Computed properties of Ta4AlS8 (F-43m)

The starting structure is a guess, made by putting other elements into another crystal's structure, and relaxing or resizing it with learned potentials.

How was it computed?
Structure relaxed by r2SCAN in our DFT code. Relaxed separately: PBEsol (our DFT code), r2SCAN+SOC (our DFT code) and the machine-learned potential SevenNet-l3i5.

Computing times, on virtual CPUs of a shared AMD EPYC server
Method | k-points | One run
r2SCAN (our DFT code) | 5×5×5 | 29 s on 1 CPU
r2SCAN (VASP) | 5×5×5 | not given
PBEsol (our DFT code) | 5×5×5 | 19 s on 1 CPU
r2SCAN-L (VASP) | 5×5×5 | not given
r2SCAN+SOC (our DFT code) | 5×5×5 | 43 s on 2 CPUs
HSE06 (our DFT code) | 5×5×5 | 56 s on 4 CPUs
HSE12s (our DFT code) | 5×5×5 | 57 s on 4 CPUs
SevenNet-l3i5 | n/a | under 1 s on 1 CPU
One run is the wall time to compute the 13-atom cell from scratch, at fixed geometry with those k-points, plus any analysis of its bands, orbitals and charges, which differs between methods.

The formation energy's elemental references include the S8 molecule. The density of states is a broadened average over interpolated bands, and can be 20% or more from the value at the Fermi level itself.

Where are the atoms?
The crystal is cubic (F-43m). Its primitive cell in POSCAR format:
Ta4AlS8
1.0
0 4.9881 4.9881
4.9881 0 4.9881
4.9881 4.9881 0
Al S Ta
1 8 4
Direct
0 0 0
0.8677 0.3969 0.8677
0.8677 0.8677 0.3969
0.8677 0.8677 0.8677
0.3969 0.8677 0.8677
0.3674 0.8979 0.3674
0.3674 0.3674 0.8979
0.3674 0.3674 0.3674
0.8979 0.3674 0.3674
0.6047 0.1858 0.6047
0.6047 0.6047 0.1858
0.6047 0.6047 0.6047
0.1858 0.6047 0.6047

What is known of its stability?
At 0 K, PBEsol finds no imaginary vibration at the zone centre, though the hybrid HSE06 in our DFT code finds it unstable, with imaginary vibration at the zone centre (down to 97i cm⁻¹).

What does the calculation predict?
Property | Method and value
Formation energy (eV/atom) | r2SCAN gives −1.241, PBEsol gives −1.128, r2SCAN+SOC gives −1.239, SevenNet-l3i5 gives −1.069
Bulk modulus (GPa) | PBEsol gives 97, SevenNet-l3i5 gives 80
Density of states within 0.4 eV of E_F (states/eV per atom) | r2SCAN gives 0.44, PBEsol gives 0.43, r2SCAN+SOC gives 0.39
Shear modulus (GPa) | PBEsol gives 40, SevenNet-l3i5 gives 33